Relaxed point defects in InGa5Al2N8 (I-4m2)

Each is one defect in a periodic cell, named by the atoms that it adds and removes. Nearby atoms may have rearranged, and its site needn't be the most stable one. Unless it was free, the lattice is the bulk crystal's, which may come from another functional.

One interstitial Ga atom (Al12Ga31In6N48, charge +3), relaxed in r2SCAN+rVV10:
97
Lattice="-6.3959 0 -9.0384 -3.1979 9.5938 -4.5192 9.5938 3.1979 -4.5192" pbc="T T T"
Ga -1.616 11.208 -15.845
N 0.003 8.001 -14.705
N 0.001 11.195 -14.709
N -3.18 11.332 -14.714
Al 0.006 9.599 -13.785
Ga 0.004 6.385 -13.581
Al -6.402 9.604 -13.553
In -3.253 9.595 -13.593
N -1.644 6.342 -12.483
N 1.644 6.352 -12.482
N 1.474 3.2 -12.394
N -4.76 6.397 -12.45
N -7.863 9.611 -12.399
N -4.928 9.598 -12.38
N -1.475 9.595 -12.423
N 1.475 9.6 -12.416
Ga -1.587 1.622 -11.267
Ga -4.802 4.795 -11.296
Ga -1.607 4.754 -11.292
Ga 1.6 4.76 -11.297
Ga -1.788 7.809 -11.301
Ga 1.784 7.817 -11.3
Ga -7.976 8.021 -11.334
Ga -4.844 8.001 -11.308
Ga -0.005 9.592 -11.3
Ga 1.784 11.374 -11.302
N -6.402 4.664 -10.208
N -0.006 4.68 -10.229
N -6.418 8.13 -10.198
N 0.004 8.119 -10.181
N -0.001 11.068 -10.182
N -3.196 1.57 -10.145
N -3.2 4.836 -10.142
N 3.19 4.844 -10.146
N -3.251 7.95 -10.115
N 3.247 7.954 -10.118
N 3.245 11.238 -10.117
Al -6.373 3.183 -9.067
Al -0.021 3.218 -9.063
Ga 3.2 3.216 -9.061
In -6.343 6.394 -9.077
Ga -3.202 3.2 -9.034
In -0.006 6.347 -9.002
Al -3.208 6.374 -9.005
Al 3.215 6.381 -9.015
Ga -3.21 9.597 -9.015
Ga 3.213 9.595 -9.019
Al 0.002 9.597 -8.812
N 4.841 3.248 -7.961
N 1.554 3.254 -7.962
N -4.837 3.206 -7.933
N -1.56 3.206 -7.937
N -4.678 6.392 -7.852
N -1.732 6.405 -7.865
N 1.73 6.421 -7.878
N 4.672 6.398 -7.872
N -4.84 9.589 -7.93
N -1.594 9.591 -7.888
N 1.598 9.596 -7.884
N 4.835 9.594 -7.929
Ga -4.801 1.602 -6.786
Ga -1.647 1.61 -6.79
Ga 1.413 1.786 -6.781
Ga -4.744 4.793 -6.776
Ga -1.601 4.8 -6.766
Ga 1.594 4.843 -6.772
Ga 4.798 4.839 -6.773
Ga -4.748 7.993 -6.777
Ga 4.782 7.983 -6.805
Ga -1.607 7.972 -6.741
Ga 1.61 7.979 -6.747
N -3.213 1.482 -5.698
N -3.181 4.929 -5.676
N 3.192 4.916 -5.704
N -3.192 7.859 -5.67
N 3.217 7.857 -5.678
N -0.05 1.644 -5.598
N 0.005 4.763 -5.624
N 6.391 4.756 -5.627
N 0.006 8.035 -5.616
Al -3.18 0.025 -4.55
In -3.195 3.198 -4.521
Al -0.017 3.22 -4.491
In 3.191 3.246 -4.484
Al 6.412 3.219 -4.497
Al -3.191 6.393 -4.516
Ga -0.004 6.398 -4.515
Al 3.175 6.38 -4.543
In -3.193 9.594 -4.521
N 4.928 3.177 -3.361
N -1.63 6.398 -3.407
N -1.477 3.188 -3.349
N 1.464 3.192 -3.349
Ga -1.596 1.602 -2.259
Ga -1.575 4.781 -2.289
Ga 1.581 1.619 -2.231
N -0.01 1.721 -1.169

One interstitial Ga atom (Al12Ga31In6N48, charge +1), loosely relaxed in r2SCAN+rVV10:
97
Lattice="-6.3959 0 -9.0384 -3.1979 9.5938 -4.5192 9.5938 3.1979 -4.5192" pbc="T T T"
Ga -1.108 10.818 -15.82
N 0.034 8.024 -14.659
N 0.258 11.046 -14.537
Al -3.171 6.391 -13.56
Ga 0.04 6.384 -13.573
In -3.18 9.609 -13.575
In 3.136 3.22 -13.507
Al 0.089 9.518 -13.471
Al -6.416 9.584 -13.521
N 1.319 3.809 -12.688
N -4.718 6.396 -12.451
N -1.599 6.379 -12.452
N 1.662 6.59 -12.466
N -7.895 9.58 -12.362
N -4.919 9.581 -12.384
N -1.445 9.578 -12.397
N 1.534 9.616 -12.328
Ga 0.48 2.793 -11.316
Ga -4.78 4.801 -11.3
Ga -1.614 4.816 -11.286
Ga 1.695 5.075 -11.318
Ga -7.848 7.983 -11.286
Ga -4.747 7.997 -11.294
Ga -1.576 7.987 -11.292
Ga 4.805 8.004 -11.276
Ga -1.58 11.158 -11.278
Ga 1.61 11.204 -11.291
Ga 1.63 8.08 -11.236
N 0.05 4.586 -10.215
N -6.365 4.69 -10.222
N -6.303 8.12 -10.182
N 0.006 8.107 -10.187
N 0.021 11.05 -10.19
N -3.349 1.552 -10.098
N -3.178 4.823 -10.123
N 3.203 4.837 -10.133
N -3.16 7.947 -10.136
N 3.212 7.982 -10.104
N 3.226 11.255 -10.129
N -0.46 1.817 -9.962
Al -6.385 3.234 -9.057
Ga 3.196 3.162 -9.05
Ga -3.216 3.191 -8.998
In -6.369 6.394 -9.022
Al -3.182 6.398 -9.012
In 0.009 6.382 -9.02
Al 3.205 6.415 -9.026
Al -6.383 9.585 -9.028
Ga -3.193 9.583 -9.031
Al -0.005 9.578 -9.033
Ga 3.239 9.618 -8.995
Al -0.101 3.228 -8.831
N 4.934 9.394 -7.985
N -4.853 3.204 -7.909
N 1.562 3.17 -7.917
N 4.826 3.188 -7.938
N -4.643 6.394 -7.85
N -1.709 6.408 -7.853
N 1.738 6.375 -7.864
N 4.662 6.38 -7.91
N -4.822 9.594 -7.921
N -1.561 9.601 -7.922
N 1.565 9.576 -7.919
N -1.644 3.237 -7.808
Ga 4.736 4.809 -6.859
Ga -4.78 1.595 -6.766
Ga -1.614 1.569 -6.751
Ga 1.619 4.789 -6.761
Ga 4.833 7.886 -6.76
Ga -4.763 7.993 -6.773
Ga -1.593 8.014 -6.756
Ga 1.619 7.968 -6.763
Ga -1.606 4.836 -6.73
Ga 1.366 11.103 -6.736
N 6.319 4.864 -5.782
N -3.205 1.452 -5.669
N -3.189 4.916 -5.691
N 3.21 4.911 -5.673
N -3.187 7.882 -5.65
N 3.227 7.861 -5.686
N 0.011 1.624 -5.62
N 0.023 4.765 -5.624
N 0.019 8.035 -5.614
Al 6.333 3.336 -4.736
Al -3.126 6.36 -4.562
In -3.185 3.194 -4.525
Al 0.02 3.202 -4.523
In 3.21 3.182 -4.51
Ga 0.049 6.393 -4.519
N -1.447 3.214 -3.376
N 1.49 3.204 -3.351
N -1.587 6.398 -3.419
N 5.007 3.152 -3.322
Ga -1.599 1.63 -2.285
Ga 1.512 1.61 -2.253
Ga -1.563 4.793 -2.269
N -0.042 1.748 -1.16

One interstitial Ga atom (Al12Ga31In6N48, charge +2, atomic moments summing to 0.8 μB), loosely relaxed in r2SCAN+rVV10:
97
Lattice="-6.3959 0 -9.0384 -3.1979 9.5938 -4.5192 9.5938 3.1979 -4.5192" pbc="T T T"
Ga -1.22 10.848 -15.802
N 0.02 8.049 -14.668
N 0.17 11.107 -14.581
Al -3.183 6.393 -13.559
Ga 0.018 6.418 -13.579
Al 0.065 9.55 -13.49
Al -6.399 9.579 -13.514
In -3.178 9.557 -13.531
N 1.425 3.604 -12.622
N -1.611 6.4 -12.454
N 1.649 6.538 -12.48
N -4.727 6.4 -12.446
N -7.869 9.587 -12.356
N -4.915 9.582 -12.372
N -1.44 9.591 -12.384
N 1.518 9.615 -12.357
Ga 0.315 2.891 -11.293
Ga -4.792 4.801 -11.302
Ga -1.65 4.856 -11.288
Ga 1.733 5.038 -11.329
Ga -7.871 7.99 -11.289
Ga -4.762 7.994 -11.281
Ga -1.581 8 -11.28
Ga 4.804 8.005 -11.277
Ga 1.617 8.066 -11.264
Ga -1.578 11.167 -11.264
Ga 1.605 11.2 -11.304
N 0.043 4.574 -10.227
N -6.374 4.687 -10.222
N -6.331 8.119 -10.178
N 0.01 8.099 -10.194
N 0.031 11.049 -10.188
N 3.223 11.241 -10.153
N -3.329 1.555 -10.091
N -3.189 4.827 -10.125
N 3.218 4.847 -10.131
N -3.168 7.951 -10.131
N 3.201 7.98 -10.119
N -0.384 1.772 -9.962
Al -6.382 3.231 -9.064
Ga -3.222 3.201 -8.996
Ga 3.196 3.2 -9.03
In -6.364 6.388 -9.024
Al -3.182 6.399 -9.011
In 0.023 6.377 -9.027
Al 3.212 6.42 -9.024
Al -6.385 9.588 -9.027
Ga -3.193 9.588 -9.028
Al -0.007 9.573 -9.041
Ga 3.21 9.615 -9.026
Al -0.08 3.219 -8.798
N 4.899 9.465 -7.991
N -4.855 3.206 -7.911
N 1.572 3.183 -7.898
N 4.827 3.199 -7.933
N -4.642 6.39 -7.854
N -1.699 6.392 -7.868
N 1.744 6.371 -7.865
N 4.672 6.388 -7.899
N -4.824 9.597 -7.92
N -1.557 9.599 -7.925
N 1.561 9.568 -7.926
N -1.641 3.227 -7.819
Ga -4.765 1.602 -6.767
Ga 4.76 4.815 -6.831
Ga 4.822 7.91 -6.771
Ga -4.756 7.99 -6.786
Ga -1.577 7.998 -6.779
Ga 1.616 7.961 -6.766
Ga -1.61 1.568 -6.741
Ga -1.607 4.833 -6.728
Ga 1.624 4.8 -6.744
Ga 1.364 11.06 -6.729
N -3.199 1.454 -5.665
N -3.195 4.918 -5.682
N 3.223 4.911 -5.662
N 6.357 4.854 -5.732
N -3.174 7.866 -5.679
N 3.222 7.857 -5.694
N 0.013 1.63 -5.614
N 0.02 4.769 -5.618
N 0.02 8.036 -5.615
Al 6.382 3.297 -4.746
Al -3.131 6.372 -4.562
In -3.177 3.192 -4.523
Al 0.023 3.205 -4.517
In 3.222 3.178 -4.511
Ga 0.039 6.398 -4.514
In -3.157 9.601 -4.534
N -1.444 3.217 -3.369
N 1.503 3.205 -3.352
N -1.602 6.406 -3.415
N 5.028 3.161 -3.313
Ga -1.584 1.63 -2.289
Ga 1.528 1.612 -2.264
Ga -1.568 4.799 -2.27
N -0.029 1.748 -1.164

One interstitial Al atom (Al13Ga30In6N48, charge +3), loosely relaxed in r2SCAN+rVV10:
97
Lattice="-6.3959 0 -9.0384 -3.1979 9.5938 -4.5192 9.5938 3.1979 -4.5192" pbc="T T T"
Ga -1.617 11.208 -15.847
N 0.003 8.002 -14.704
N 0.001 11.195 -14.71
N -3.177 11.328 -14.708
Al 0.006 9.6 -13.786
Ga 0.003 6.385 -13.581
In -3.225 9.593 -13.573
Al -6.395 9.6 -13.549
N -1.644 6.347 -12.482
N -4.761 6.393 -12.452
N 1.642 6.358 -12.48
N 1.475 3.203 -12.392
N -7.859 9.608 -12.396
N -4.916 9.594 -12.379
N -1.426 9.597 -12.385
N 1.425 9.599 -12.378
Ga -1.587 1.618 -11.261
Ga -4.802 4.794 -11.296
Ga -1.611 4.756 -11.294
Ga 1.599 4.765 -11.295
Ga -1.78 7.818 -11.301
Ga 1.777 7.825 -11.299
Ga -7.973 8.016 -11.334
Ga -4.841 7.993 -11.306
Al -0.006 9.595 -11.3
Ga 1.776 11.367 -11.302
N -6.404 4.667 -10.203
N -0.009 4.689 -10.226
N -6.417 8.123 -10.194
N 0.002 8.169 -10.221
N 0 11.022 -10.221
N -3.195 1.567 -10.138
N -3.202 4.835 -10.142
N 3.191 4.843 -10.145
N -3.245 7.951 -10.117
N 3.243 7.953 -10.118
N 3.242 11.239 -10.12
Al -6.374 3.184 -9.066
Al -0.023 3.223 -9.063
Ga 3.201 3.216 -9.06
In -6.373 6.392 -9.06
Ga -3.202 3.2 -9.033
Al -3.214 6.375 -9.009
In -0.009 6.376 -9.021
Al 3.212 6.381 -9.013
Ga -3.209 9.598 -9.017
Ga 3.213 9.596 -9.022
Al 0.004 9.598 -8.811
N 1.554 3.25 -7.963
N 4.841 3.244 -7.96
N -4.837 3.204 -7.932
N -1.56 3.207 -7.936
N -4.687 6.393 -7.858
N -1.73 6.409 -7.873
N 1.723 6.423 -7.878
N 4.672 6.395 -7.871
N -4.838 9.593 -7.932
N -1.592 9.592 -7.89
N 1.6 9.597 -7.885
N 4.834 9.593 -7.93
Ga -4.799 1.601 -6.785
Ga -1.642 1.609 -6.791
Ga 1.421 1.781 -6.78
Ga -4.75 4.794 -6.779
Ga -1.601 4.804 -6.772
Ga 1.59 4.84 -6.774
Ga 4.798 4.835 -6.772
Ga -4.75 7.994 -6.781
Ga 4.781 7.983 -6.806
Ga -1.607 7.973 -6.741
Ga 1.611 7.983 -6.743
N -3.209 1.48 -5.698
N -3.184 4.929 -5.682
N 3.19 4.906 -5.702
N -3.194 7.86 -5.673
N 3.218 7.86 -5.673
N -0.044 1.646 -5.599
N 0.002 4.764 -5.625
N 6.392 4.755 -5.626
N 0.006 8.033 -5.615
Al -3.179 0.022 -4.55
In -3.195 3.199 -4.522
Al -0.015 3.221 -4.491
In 3.191 3.217 -4.499
Al 6.411 3.218 -4.496
Al -3.194 6.393 -4.52
Ga -0.005 6.397 -4.514
Al 3.175 6.375 -4.543
In -3.191 9.594 -4.521
N 1.469 3.19 -3.352
N 4.923 3.174 -3.361
N -1.635 6.397 -3.411
N -1.476 3.191 -3.349
Ga -1.595 1.603 -2.258
Ga -1.574 4.785 -2.289
Ga 1.587 1.619 -2.229
N -0.007 1.723 -1.169

One interstitial In atom (Al12Ga30In7N48, charge +3), loosely relaxed in r2SCAN+rVV10:
97
Lattice="-6.3959 0 -9.0384 -3.1979 9.5938 -4.5192 9.5938 3.1979 -4.5192" pbc="T T T"
Ga -1.682 11.102 -15.878
N -0.035 10.914 -14.814
N -0.036 7.937 -14.687
N -3.225 11.289 -14.719
Al 3.152 6.379 -13.593
Al -0.042 9.475 -13.572
In 3.171 9.545 -13.558
Al -6.41 9.558 -13.575
In -3.241 9.552 -13.559
Ga -0.018 6.365 -13.527
N -4.793 6.369 -12.46
N -1.661 6.367 -12.455
N 1.458 3.151 -12.369
N 1.614 6.371 -12.445
N -7.889 9.534 -12.417
N -4.969 9.574 -12.371
N -1.504 9.567 -12.401
N 1.425 9.58 -12.419
Ga -4.827 4.771 -11.304
Ga -1.631 4.768 -11.305
Ga 1.508 4.768 -11.334
Ga -7.988 7.927 -11.342
Ga -4.81 7.955 -11.314
Ga -1.627 7.969 -11.298
Ga 1.539 7.989 -11.321
Ga 4.757 7.994 -11.323
Ga 1.567 11.106 -11.261
Ga 4.792 11.134 -11.28
Ga -1.684 11.105 -11.232
N -6.422 4.645 -10.215
N -0.029 4.629 -10.195
N -3.223 4.822 -10.158
N 3.205 4.905 -10.173
N 3.145 7.994 -10.188
N -6.415 8.064 -10.23
N -0.03 8.105 -10.215
N -0.04 11.038 -10.217
N -3.226 1.537 -10.14
N -3.225 7.933 -10.15
N 3.169 11.214 -10.149
Ga -3.237 3.195 -9.085
In -0.06 6.377 -9.055
Ga 3.15 9.59 -9.051
Al 6.37 9.588 -9.056
In 6.355 12.752 -9.057
In 2.89 2.898 -9.04
Al -0.13 3.163 -9.032
Ga 4.726 4.72 -9.042
Al -3.229 6.375 -9.04
Al 3.027 6.554 -9.044
Al -6.235 9.43 -9.039
Ga -3.19 9.54 -9.015
Al -0.026 9.563 -9.04
N -4.872 3.221 -7.987
N 4.787 9.513 -7.976
N -1.664 3.169 -7.914
N 4.907 3.205 -7.904
N 4.645 6.294 -7.941
N -4.7 6.378 -7.882
N -1.764 6.384 -7.877
N 1.659 6.376 -7.853
N -4.8 9.543 -7.894
N -1.572 9.567 -7.928
N 1.536 9.571 -7.936
N 1.316 3.159 -7.788
Ga -4.791 1.597 -7.037
Ga -1.608 1.57 -6.792
Ga -1.629 4.802 -6.807
Ga 7.997 4.752 -6.76
Ga -1.624 7.968 -6.779
Ga 1.557 7.984 -6.768
Ga 4.764 7.97 -6.775
Ga 7.989 7.971 -6.763
Ga 1.567 11.169 -6.777
Ga 1.529 4.796 -6.738
Ga 4.791 4.789 -6.518
N 3.135 4.892 -5.653
N -3.245 4.952 -5.736
N -3.217 7.839 -5.688
N 3.177 7.82 -5.71
N -3.29 1.45 -5.622
N -0.077 1.586 -5.577
N -0.062 4.729 -5.605
N 6.42 4.722 -5.568
N -0.026 7.999 -5.622
In 3.165 3.143 -4.487
Al 6.379 3.149 -4.485
Al 0 3.166 -4.495
In -3.029 3.361 -4.524
Ga -0.03 6.364 -4.523
Al 3.16 6.379 -4.504
N -1.664 6.337 -3.437
N -1.445 3.152 -3.301
N 1.449 3.167 -3.335
N 4.906 3.169 -3.347
Ga 1.572 1.57 -2.254
N -0.018 1.696 -1.155

One interstitial In atom (Al12Ga30In7N48, charge +1), loosely relaxed in r2SCAN+rVV10:
97
Lattice="-6.3959 0 -9.0384 -3.1979 9.5938 -4.5192 9.5938 3.1979 -4.5192" pbc="T T T"
Ga -1.562 11.227 -15.83
Ga 1.574 11.152 -15.827
N 0.035 8.074 -14.677
N 0.041 11.2 -14.659
N -3.15 11.366 -14.737
Al -6.369 9.555 -13.749
Ga 0.022 6.441 -13.579
In -3.133 9.637 -13.575
Al 0.048 9.622 -13.555
N -4.94 9.319 -12.57
N -4.724 6.333 -12.492
N -1.613 6.445 -12.474
N 1.668 6.453 -12.5
N 1.522 3.224 -12.407
N -7.767 9.649 -12.378
N -1.417 9.63 -12.394
N 1.521 9.621 -12.397
Ga 1.543 4.859 -11.377
Ga -1.541 1.647 -11.317
Ga -4.762 4.802 -11.29
Ga -1.603 4.84 -11.326
Ga 4.515 4.961 -11.28
Ga -4.645 7.844 -11.341
Ga -1.527 8.033 -11.306
Ga 1.636 8.022 -11.303
Ga -1.409 11.219 -11.3
Ga -6.158 9.971 -11.212
Ga 1.645 11.133 -11.193
N 0.004 4.761 -10.307
N -3.147 1.597 -10.158
N -6.38 4.72 -10.238
N -3.194 4.893 -10.158
N -3.141 7.995 -10.152
N -6.335 8.211 -10.229
N 0.049 8.151 -10.206
N 3.011 4.901 -10.128
N 3.234 7.987 -10.143
N 0.092 11.042 -10.135
N 3.273 11.238 -10.115
N 5.701 4.496 -9.85
Al 0.104 3.314 -9.162
In -6.355 0.032 -9.053
Al -6.378 3.256 -9.083
Ga -3.153 3.253 -9.064
In 0.031 6.414 -9.052
Ga 3.255 3.259 -9.026
In -6.354 6.418 -9.045
Al -3.162 6.433 -9.042
Al 3.202 6.439 -9.006
Ga -3.145 9.634 -9.033
Al 0.04 9.59 -9.003
Ga 3.249 9.609 -9.015
Al 6.284 3.141 -8.762
N -1.448 3.546 -8.174
N -4.819 3.261 -7.952
N 1.596 3.221 -7.947
N -4.634 6.445 -7.881
N 1.738 6.417 -7.859
N 4.705 6.424 -7.875
N -1.709 6.483 -7.904
N -4.811 9.62 -7.916
N -1.528 9.613 -7.904
N 1.613 9.61 -7.91
N 4.884 9.616 -7.924
N 4.753 3.132 -7.731
Ga 1.629 4.819 -6.785
Ga 4.798 4.841 -6.754
Ga -4.763 4.858 -6.775
Ga -1.577 4.937 -6.802
Ga -4.737 8.01 -6.752
Ga -1.592 8.019 -6.805
Ga 1.654 8 -6.782
Ga 4.832 8.004 -6.79
In -1.265 2.046 -6.732
N -3.167 4.928 -5.694
N 3.207 4.945 -5.681
N -3.147 7.882 -5.665
N 3.242 7.897 -5.693
N 0.004 7.991 -5.699
N 0.02 4.772 -5.632
N 6.428 4.794 -5.627
N 0.373 1.703 -5.475
In -3.166 3.128 -4.592
Al 3.237 6.418 -4.554
In 3.233 3.214 -4.525
Al 6.433 3.227 -4.519
Al -3.17 6.395 -4.526
Ga 0.036 6.407 -4.543
Al 0.1 3.259 -4.446
N -1.444 3.203 -3.376
N 4.965 3.236 -3.363
N -1.599 6.409 -3.43
N 1.547 3.234 -3.3
Ga 1.636 1.631 -2.269
Ga -1.583 4.798 -2.284
Ga -1.561 1.639 -2.249
N 0.047 1.76 -1.165

One interstitial In atom (Al12Ga30In7N48, charge +2, atomic moments summing to 0.7 μB), loosely relaxed in r2SCAN+rVV10:
97
Lattice="-6.3959 0 -9.0384 -3.1979 9.5938 -4.5192 9.5938 3.1979 -4.5192" pbc="T T T"
Ga 1.519 11.105 -15.822
Ga -1.585 11.231 -15.84
N 0.03 8.069 -14.669
N 0.006 11.185 -14.651
N -3.167 11.366 -14.733
Al -6.372 9.566 -13.786
Ga 0.023 6.434 -13.567
In -3.109 9.627 -13.599
Al 0.039 9.611 -13.541
N -4.923 9.359 -12.562
N -4.727 6.335 -12.495
N -1.614 6.439 -12.466
N 1.67 6.445 -12.482
N 1.517 3.233 -12.4
N -7.781 9.629 -12.378
N -1.428 9.626 -12.382
N 1.516 9.63 -12.396
Ga -1.55 1.647 -11.323
Ga -7.972 4.802 -11.298
Ga -4.762 4.797 -11.289
Ga -1.586 4.838 -11.315
Ga 1.566 4.853 -11.347
Ga 4.571 4.984 -11.275
Ga -4.612 7.821 -11.334
Ga -1.526 8.026 -11.301
Ga 1.633 8.028 -11.301
Ga -6.218 9.814 -11.269
Ga -1.446 11.212 -11.286
Ga 1.634 11.167 -11.227
N 0.018 4.751 -10.273
N -3.16 1.606 -10.168
N -6.373 4.723 -10.228
N -3.188 4.89 -10.16
N -6.357 8.201 -10.223
N 0.049 8.161 -10.208
N 0.078 11.066 -10.154
N 3.087 4.874 -10.113
N -3.136 7.986 -10.138
N 3.235 7.986 -10.144
N 3.255 11.249 -10.127
In -6.372 0.039 -9.056
Al -6.381 3.255 -9.074
Ga -3.172 3.255 -9.077
Al 0.075 3.299 -9.139
In 0.035 6.428 -9.05
Ga 3.206 3.23 -9.016
In -6.356 6.412 -9.027
Al -3.156 6.421 -9.033
Al 3.205 6.439 -9.008
Ga -3.144 9.615 -9.014
Al 0.04 9.605 -9.016
Ga 3.235 9.616 -9.025
Al 6.337 3.188 -8.775
N -1.495 3.489 -8.12
N -4.816 3.268 -7.956
N 1.57 3.213 -7.932
N -4.63 6.448 -7.878
N 1.744 6.413 -7.863
N 4.695 6.424 -7.869
N -1.701 6.473 -7.899
N -4.794 9.62 -7.903
N -1.525 9.613 -7.909
N 1.606 9.615 -7.916
N 4.873 9.62 -7.93
N 4.769 3.174 -7.814
In -1.267 1.937 -6.791
Ga 1.626 4.821 -6.782
Ga 4.799 4.843 -6.755
Ga -4.764 4.861 -6.774
Ga -1.569 4.932 -6.796
Ga -1.59 8.017 -6.807
Ga 1.652 8.001 -6.792
Ga 4.825 8.015 -6.785
Ga -4.743 8.01 -6.746
N 3.209 4.946 -5.687
N -3.164 4.956 -5.703
N -3.146 7.895 -5.668
N 3.234 7.89 -5.695
N 0.009 7.989 -5.697
N 0.018 4.771 -5.629
N 6.426 4.794 -5.63
N 0.291 1.687 -5.473
N -3.596 1.42 -5.439
Al 3.24 6.413 -4.553
In -3.163 3.247 -4.511
In 3.238 3.223 -4.519
Al 6.429 3.231 -4.517
Al 0.092 3.262 -4.45
Al -3.179 6.417 -4.53
Ga 0.034 6.406 -4.543
N -1.428 3.214 -3.358
N 4.968 3.24 -3.357
N -1.605 6.393 -3.435
N 1.541 3.235 -3.314
Ga 1.628 1.635 -2.281
Ga -1.558 1.643 -2.241
N 0.05 1.767 -1.164

N in place of one Ga atom (Al12Ga29In6N49, charge +2), loosely relaxed in r2SCAN+rVV10:
96
Lattice="-6.3959 0 -9.0384 -3.1979 9.5938 -4.5192 9.5938 3.1979 -4.5192" pbc="T T T"
Ga -1.605 11.234 -15.786
Ga 1.602 11.165 -15.799
N -0.001 11.161 -14.65
N -3.207 11.315 -14.716
N 0.002 8.044 -14.648
Al -6.386 9.567 -13.557
Al 3.184 12.771 -13.563
Ga -0.01 6.407 -13.549
In 3.216 9.527 -13.505
In -3.198 9.587 -13.543
Al -0.009 9.603 -13.536
N -4.778 6.379 -12.46
N 1.647 6.395 -12.453
N 1.471 3.211 -12.388
N -1.645 6.391 -12.441
N -7.855 9.541 -12.387
N -4.929 9.562 -12.376
N -1.475 9.58 -12.362
N 1.479 9.626 -12.387
Ga 1.628 8.015 -11.382
Ga -1.592 1.606 -11.301
Ga -4.817 4.778 -11.312
Ga -1.608 4.789 -11.29
Ga 1.591 4.8 -11.287
Ga -4.804 7.966 -11.291
Ga -1.583 7.98 -11.279
Ga -1.602 11.189 -11.291
Ga 1.576 11.221 -11.297
Ga 4.788 11.255 -11.209
N 4.823 8.331 -11.078
N 3.582 8.087 -10.347
N -3.201 1.528 -10.167
N -6.405 4.658 -10.211
N -0.011 4.665 -10.203
N 3.211 4.843 -10.159
N -6.381 8.058 -10.161
N 0.077 8.118 -10.219
N -0.003 11.072 -10.21
N -3.226 4.808 -10.131
N -3.222 7.89 -10.081
N 3.185 11.269 -10.134
Al -6.391 3.176 -9.058
Al 3.292 6.377 -9.062
Al 0.023 9.599 -9.065
In -6.386 0.027 -9.027
Ga -3.227 3.161 -9.04
Al -0.01 3.193 -9.045
Ga 3.193 3.21 -9.033
Al -3.174 6.309 -8.995
In 0.013 6.394 -9.047
Ga -3.191 9.572 -9.039
Ga 3.239 9.698 -9
Al 6.349 9.667 -9.01
N -4.839 3.1 -7.995
N -1.546 9.577 -7.957
N 1.597 9.581 -7.966
N -1.588 3.174 -7.933
N 1.551 3.199 -7.936
N 4.829 3.216 -7.932
N -1.727 6.396 -7.858
N 1.785 6.433 -7.943
N 4.695 6.423 -7.865
N -4.839 9.546 -7.938
N 4.834 9.617 -7.904
N -4.717 6.114 -7.555
Ga -1.634 4.784 -6.856
Ga -4.785 1.583 -6.808
Ga -1.605 1.563 -6.779
Ga 1.601 4.817 -6.817
Ga 4.78 4.816 -6.775
Ga 7.969 4.808 -6.8
Ga -1.577 8.004 -6.786
Ga 1.634 7.989 -6.792
Ga 4.798 8.001 -6.752
Ga 7.978 7.978 -6.779
N -3.567 4.986 -5.847
N -3.201 1.45 -5.692
N -0.067 4.76 -5.662
N 3.171 4.938 -5.698
N -3.19 7.872 -5.699
N 3.204 7.866 -5.683
N -0.012 1.612 -5.622
N 6.385 4.779 -5.627
N 0.019 8.014 -5.648
In -3.246 3.204 -4.589
Al -0.021 3.188 -4.536
In 3.18 3.208 -4.526
Al 6.384 3.242 -4.492
Ga -0.009 6.389 -4.538
Al 3.187 6.399 -4.523
N -1.666 6.359 -3.451
N -1.525 3.21 -3.407
N 1.442 3.193 -3.368
N 4.907 3.203 -3.35
Ga 1.59 1.594 -2.283
N -0.022 1.716 -1.209

N in place of one Ga atom (Al12Ga29In6N49, charge -2), loosely relaxed in r2SCAN+rVV10:
96
Lattice="-6.3959 0 -9.0384 -3.1979 9.5938 -4.5192 9.5938 3.1979 -4.5192" pbc="T T T"
Ga 1.624 11.146 -15.765
Ga -1.609 11.174 -15.834
N -0.014 8.014 -14.664
N -0.014 11.12 -14.657
N -3.203 11.306 -14.737
Ga -0.023 6.373 -13.57
In -3.208 9.576 -13.572
Al 3.183 12.781 -13.57
Al -6.401 9.574 -13.541
Al 0.017 9.565 -13.546
N -4.776 6.381 -12.464
N -1.666 6.371 -12.461
N 1.593 6.361 -12.48
N 1.471 3.182 -12.401
N -4.924 9.57 -12.377
N -1.479 9.572 -12.401
N 1.499 9.568 -12.399
N -7.834 9.534 -12.335
Ga -4.818 4.788 -11.286
Ga -1.604 4.772 -11.291
Ga 1.589 4.781 -11.304
Ga 4.779 4.817 -11.318
Ga -4.832 7.969 -11.277
Ga -1.642 7.976 -11.308
Ga 1.571 7.958 -11.295
Ga -1.604 11.159 -11.298
Ga 1.611 11.167 -11.312
N -3.202 1.526 -10.164
N -6.417 4.672 -10.207
N -0.006 4.657 -10.208
N -0.082 8.131 -10.242
N 0.005 11.056 -10.226
N 3.208 11.226 -10.159
N -3.201 4.82 -10.135
N 3.174 4.781 -10.136
N -3.235 7.927 -10.127
N -6.378 8.03 -10.114
N 2.865 7.839 -9.987
Ga 3.275 9.477 -9.177
Al -0.011 3.179 -9.059
In 0.091 6.422 -9.083
Al 0.015 9.58 -9.067
In -6.349 0.107 -8.992
Al -6.404 3.183 -9.049
Ga -3.268 3.167 -9.012
Ga 3.183 3.166 -9.045
Al -3.125 6.37 -9.003
Al 3.151 6.357 -9.026
Ga -3.209 9.578 -9.035
In -6.224 6.273 -8.844
N -4.879 3.029 -8.048
N -1.569 3.175 -7.96
N -4.854 9.617 -7.952
N -1.559 9.603 -7.962
N 1.567 9.586 -7.951
N 1.543 3.161 -7.931
N 4.818 3.181 -7.942
N -1.629 6.426 -7.908
N 4.669 6.388 -7.904
N 4.842 9.585 -7.942
N 1.716 6.32 -7.8
N -4.423 6.408 -7.634
Ga -1.573 4.814 -6.86
Ga -1.624 1.588 -6.778
Ga 1.582 4.751 -6.753
Ga 4.781 4.798 -6.81
Ga 7.939 4.842 -6.835
Ga -1.565 8.012 -6.792
Ga 1.62 7.98 -6.812
Ga 4.797 7.98 -6.808
Ga 7.98 7.997 -6.788
Ga 1.596 11.158 -6.8
Ga -4.73 8.089 -6.707
N -4.435 5.722 -6.345
N -3.183 5.149 -5.852
N -3.216 1.461 -5.689
N 3.194 4.897 -5.686
N 3.208 7.848 -5.701
N -3.114 8.018 -5.664
N -0.011 1.62 -5.625
N -0.031 4.735 -5.622
N 6.365 4.741 -5.641
N 0.026 8.021 -5.626
In -3.304 3.332 -4.716
Al -3.23 6.508 -4.574
Al -0.046 3.189 -4.513
In 3.19 3.172 -4.514
Al 6.392 3.176 -4.521
Ga -0.027 6.387 -4.531
Al 3.179 6.378 -4.542
N -1.572 3.237 -3.427
N 1.444 3.198 -3.361
N 4.924 3.182 -3.353
N -1.66 6.395 -3.424
Ga 1.575 1.597 -2.264
N -0.064 1.747 -1.239
